Relaxed crystal structures

KFeP2O7 (P21/c), relaxed in r2SCAN+U:
{"group": "P2_1/c", "cell": {"a": 7.36, "b": 10.064, "c": 8.238, "beta": 106.56}, "sites": [["K", "4e", 0.1759, 0.1775, 0.0538], ["Fe", "4e", 0.2356, 0.5992, 0.2606], ["P", "4e", 0.1334, 0.5968, 0.8303], ["P", "4e", 0.4426, 0.6381, 0.6916], ["O", "4e", 0.0025, 0.0063, 0.2217], ["O", "4e", 0.0799, 0.7342, 0.7539], ["O", "4e", 0.1428, 0.591, 0.0141], ["O", "4e", 0.3208, 0.6073, 0.5142], ["O", "4e", 0.3422, 0.5621, 0.8163], ["O", "4e", 0.3586, 0.081, 0.7679], ["O", "4e", 0.4533, 0.7154, 0.2413]]}

KFeAs2O7 (P21/c), relaxed in r2SCAN+U:
{"group": "P2_1/c", "cell": {"a": 7.582, "b": 10.328, "c": 8.584, "beta": 107.32}, "sites": [["K", "4e", 0.161, 0.1724, 0.0459], ["Fe", "4e", 0.2349, 0.5996, 0.2694], ["As", "4e", 0.1389, 0.5928, 0.8401], ["As", "4e", 0.4491, 0.6415, 0.6958], ["O", "4e", 0.0019, 0.0154, 0.2174], ["O", "4e", 0.083, 0.7381, 0.7533], ["O", "4e", 0.1404, 0.5913, 0.032], ["O", "4e", 0.3012, 0.6077, 0.5137], ["O", "4e", 0.3626, 0.5533, 0.8339], ["O", "4e", 0.3379, 0.0847, 0.7777], ["O", "4e", 0.4601, 0.7039, 0.2597]]}

LiFeSb2O7 (Pnna), relaxed in r2SCAN+U:
{"group": "Pnna", "cell": {"a": 5.118, "b": 4.703, "c": 19.847}, "sites": [["Li", "4c", 0.75, 0, 0.2223], ["Fe", "4c", 0.25, 0, 0.0414], ["Sb", "4c", 0.75, 0.5, 0.0945], ["Sb", "4c", 0.25, 0.5, 0.182], ["O", "8e", 0.9172, 0.2328, 0.0328], ["O", "8e", 0.4234, 0.2677, 0.1081], ["O", "8e", 0.9239, 0.2909, 0.1729], ["O", "4d", 0.4133, 0.25, 0.25]]}

LiFeSb2O7 (C2221), relaxed in r2SCAN+U:
{"group": "C222_1", "cell": {"a": 4.824, "b": 20.959, "c": 4.521}, "sites": [["Li", "4b", 0, -0.0025, 0.25], ["Sb", "4b", 0.5, 0.068, 0.25], ["Fe", "4b", 0.5, 0.217, 0.25], ["Sb", "4b", 0.5, 0.36, 0.25], ["O", "4a", 0.3312, 0, 0], ["O", "8c", 0.8322, 0.0693, 0.9911], ["O", "8c", 0.3276, 0.1391, 0.026], ["O", "8c", 0.8225, 0.2111, 0.9625]]}

NaFeAs2O7 (P-1), relaxed in r2SCAN+U:
{"group": "P-1", "cell": {"a": 7.37, "b": 10.111, "c": 8.165, "alpha": 90.53, "beta": 105.93, "gamma": 89.52}, "sites": [["Na", "2i", 0.1063, 0.1635, 0.0052], ["Na", "2i", 0.8447, 0.6489, 0.4513], ["Fe", "2i", 0.2337, 0.6012, 0.2755], ["Fe", "2i", 0.772, 0.0923, 0.2345], ["As", "2i", 0.1173, 0.6083, 0.8342], ["As", "2i", 0.8306, 0.0721, 0.6444], ["As", "2i", 0.456, 0.6358, 0.7083], ["As", "2i", 0.5416, 0.1547, 0.8242], ["O", "2i", 0.0184, 0.0128, 0.2003], ["O", "2i", 0.993, 0.5163, 0.29], ["O", "2i", 0.0638, 0.7428, 0.7086], ["O", "2i", 0.8917, 0.2318, 0.6717], ["O", "2i", 0.0824, 0.6293, 0.0253], ["O", "2i", 0.8079, 0.0058, 0.4533], ["O", "2i", 0.3269, 0.5658, 0.5277], ["O", "2i", 0.7257, 0.1411, 0.9961], ["O", "2i", 0.3576, 0.5739, 0.8665], ["O", "2i", 0.6063, 0.0521, 0.6746], ["O", "2i", 0.3423, 0.0959, 0.8522], ["O", "2i", 0.6796, 0.5822, 0.7672], ["O", "2i", 0.4745, 0.6929, 0.2609], ["O", "2i", 0.5531, 0.1993, 0.2749]]}
